Relaxed crystal structures

AgScSe2 (P212121), relaxed in r2SCAN:
{"group": "P2_12_12_1", "cell": {"a": 3.988, "b": 6.775, "c": 13.224}, "sites": [["Ag", "4a", 0.0245, 0.2133, 0.3811], ["Sc", "4a", 0.2254, 0.7196, 0.3698], ["Se", "4a", 0.224, 0.5765, 0.7252], ["Se", "4a", 0.2303, 0.9709, 0.531]]}

SrAg3F6 (Cmmm), relaxed in r2SCAN:
{"group": "Cmmm", "cell": {"a": 7.473, "b": 11.511, "c": 3.917}, "sites": [["Ag", "2a", 0, 0, 0], ["Ag", "4f", 0.25, 0.25, 0.5], ["Sr", "2b", 0.5, 0, 0], ["F", "4j", 0, 0.3724, 0.5], ["F", "8p", 0.2093, 0.1212, 0]]}

SrAg3F6 (Cmmm), relaxed in HSEsol:
{"group": "Cmmm", "cell": {"a": 7.383, "b": 11.512, "c": 3.926}, "sites": [["Ag", "2a", 0, 0, 0], ["Ag", "4f", 0.25, 0.25, 0.5], ["Sr", "2b", 0.5, 0, 0], ["F", "4j", 0, 0.3745, 0.5], ["F", "8p", 0.206, 0.1182, 0]]}

AgMnF6 (P-1), relaxed in r2SCAN:
{"group": "P-1", "cell": {"a": 4.906, "b": 5.148, "c": 5.29, "alpha": 65.93, "beta": 89.34, "gamma": 59.12}, "sites": [["Ag", "1a", 0, 0, 0], ["Mn", "1f", 0.5, 0, 0.5], ["F", "2i", 0.1198, 0.1555, 0.2703], ["F", "2i", 0.2674, 0.1631, 0.7308], ["F", "2i", 0.4497, 0.4008, 0.2889]]}

AgVI3 (R-3), relaxed in r2SCAN:
{"group": "R-3", "cell": {"a": 7.423, "c": 21.041}, "sites": [["Ag", "6c", 0, 0, 0.0698], ["V", "6c", 0, 0, 0.3338], ["I", "18f", -0.0017, 0.3697, 0.0786]]}

Ag2NiF4 (Pbam), relaxed in r2SCAN:
{"group": "Pbam", "cell": {"a": 6.217, "b": 9.463, "c": 3.055}, "sites": [["Ag", "4g", 0.0421, 0.3448, 0], ["Ni", "2b", 0, 0, 0.5], ["F", "4g", 0.1879, 0.0653, 0], ["F", "4h", 0.1558, 0.8186, 0.5]]}

Ag2NiF4 (P21/c), relaxed in r2SCAN:
{"group": "P2_1/c", "cell": {"a": 6.474, "b": 5.313, "c": 5.445, "beta": 105.75}, "sites": [["Ni", "2a", 0, 0, 0], ["Ag", "4e", 0.6471, 1.0411, 0.3488], ["F", "4e", 0.3087, 0.0884, 0.0718], ["F", "4e", 0.9331, 0.3106, 0.1718]]}

AgFeF5 (C2/c), relaxed in r2SCAN:
{"group": "C2/c", "cell": {"a": 7.335, "b": 7.864, "c": 7.692, "beta": 116.11}, "sites": [["Ag", "4a", 0, 0, 0], ["Fe", "4b", 0, 0.5, 0], ["F", "4e", 0, 0.4742, 0.25], ["F", "8f", 0.0216, 0.2623, 0.9843], ["F", "8f", 0.2094, 0.02, 0.3773]]}

AgFeF5 (C2/c), relaxed in r2SCANh:
{"group": "C2/c", "cell": {"a": 7.317, "b": 7.848, "c": 7.679, "beta": 115.88}, "sites": [["Ag", "4a", 0, 0, 0], ["Fe", "4b", 0, 0.5, 0], ["F", "4e", 0, 0.4751, 0.25], ["F", "8f", 0.0214, 0.2608, 0.9845], ["F", "8f", 0.2086, 0.0199, 0.3781]]}

AgVI3 (Pnma), relaxed in r2SCAN:
{"group": "Pnma", "cell": {"a": 7.328, "b": 4.161, "c": 22.499}, "sites": [["Ag", "4c", 0.9221, 0.25, 0.3011], ["V", "4c", 0.0112, 0.25, 0.0795], ["I", "4c", 0.2085, 0.25, 0.9697], ["I", "4c", 0.7461, 0.25, 0.8768], ["I", "4c", 0.7976, 0.25, 0.1853]]}
